Relaxed structures: P4/nmm LaOF(101) on P-3m1 Nd2O2Se(0001)

1 cell of LaOF(101) on 2 of Nd2O2Se(0001), with [010] along [11-20]; the film is strained by −1.7% and −2.3% in the plane and +2.3% along its normal. The learned potential PET-MAD placed the film on the substrate, for up to three pairs of terminations. DFT then relaxed up to 6 Å on each side of the interface, with the rest of the substrate held and the rest of the film rigid, and the same atoms of each slab alone.

The interface (12 F, 12 La, 12 Nd, 24 O and 6 Se atoms), relaxed in r2SCAN+rVV10:
66
Lattice="3.9906 0 0 0 6.9119 0 0 0 53.76" pbc="T T F"
O 3.989 2.302 6.826
O 1.994 5.758 6.826
Nd 1.993 1.152 7.404
Nd 3.988 4.608 7.404
Se 3.99 0.004 9.507
Se 1.994 3.459 9.507
Nd 0 2.304 11.613
Nd 1.995 5.76 11.613
O 1.995 1.152 12.218
O 0 4.608 12.218
O 0 2.304 13.982
O 1.995 5.76 13.982
Nd 1.995 1.152 14.587
Nd 0 4.608 14.587
Se 0 0 16.611
Se 1.995 3.456 16.611
Nd 0 2.304 18.636
Nd 1.995 5.76 18.636
O 1.995 1.152 19.241
O 0 4.608 19.241
O 0 2.304 21.005
O 1.995 5.76 21.005
Nd 1.995 1.153 21.606
Nd 0 4.609 21.608
Se 3.99 0.004 23.622
Se 1.994 3.455 23.636
Nd 1.996 5.753 25.619
Nd 3.989 2.311 25.684
O 1.993 1.117 26.269
O 3.988 4.656 26.301
O 3.988 2.276 28.002
F 1.992 5.786 28.048
La 1.991 1.285 28.754
La 3.987 4.462 28.946
F 3.986 0.002 29.734
O 1.992 3.432 29.703
F 1.99 1.114 31.38
O 3.986 4.592 31.386
La 1.991 3.568 32.121
La 3.986 6.738 32.388
F 3.985 2.274 33.131
O 1.991 5.713 33.126
F 1.99 3.388 34.788
O 3.985 6.861 34.792
La 1.991 5.845 35.535
La 3.984 2.089 35.781
O 1.991 1.074 36.526
F 3.985 4.547 36.532
O 3.985 2.223 38.192
F 1.99 5.661 38.188
La 1.991 1.207 38.936
La 3.984 4.363 39.181
O 1.991 3.348 39.926
F 3.985 6.821 39.932
F 1.99 1.023 41.589
O 3.985 4.496 41.592
La 1.988 3.476 42.336
La 3.984 6.642 42.585
O 1.99 5.629 43.336
F 3.986 2.18 43.357
F 1.991 3.291 44.935
O 3.985 6.779 44.965
La 1.988 5.759 45.728
La 3.985 1.974 45.97
O 1.99 1.004 46.688
F 3.986 4.423 46.677

The strained slab of P4/nmm LaOF(101) alone (12 F, 12 La and 12 O atoms), relaxed in r2SCAN+rVV10:
36
Lattice="3.9906 0 0 0 6.9119 0 0 0 32" pbc="T T F"
O 3.975 2.309 6.695
F 1.98 5.82 6.694
La 1.978 1.342 7.404
La 3.973 4.478 7.636
F 3.975 0.031 8.423
O 1.979 3.455 8.394
F 1.979 1.14 10.003
O 3.974 4.609 10.025
La 1.978 3.585 10.781
La 3.974 6.762 11.021
F 3.973 2.298 11.773
O 1.979 5.737 11.768
F 1.978 3.412 13.43
O 3.973 6.886 13.433
La 1.979 5.869 14.177
La 3.973 2.114 14.422
O 1.979 1.099 15.168
F 3.973 4.572 15.173
O 3.973 2.247 16.834
F 1.978 5.686 16.83
La 1.979 1.231 17.577
La 3.973 4.387 17.823
O 1.979 3.372 18.568
F 3.973 6.845 18.573
F 1.978 1.048 20.23
O 3.973 4.521 20.234
La 1.976 3.501 20.978
La 3.972 6.666 21.227
F 3.975 2.204 21.998
O 1.979 5.653 21.978
F 1.979 3.316 23.576
O 3.973 6.804 23.607
La 1.976 5.784 24.369
La 3.974 1.998 24.612
O 1.978 1.028 25.329
F 3.974 4.447 25.319
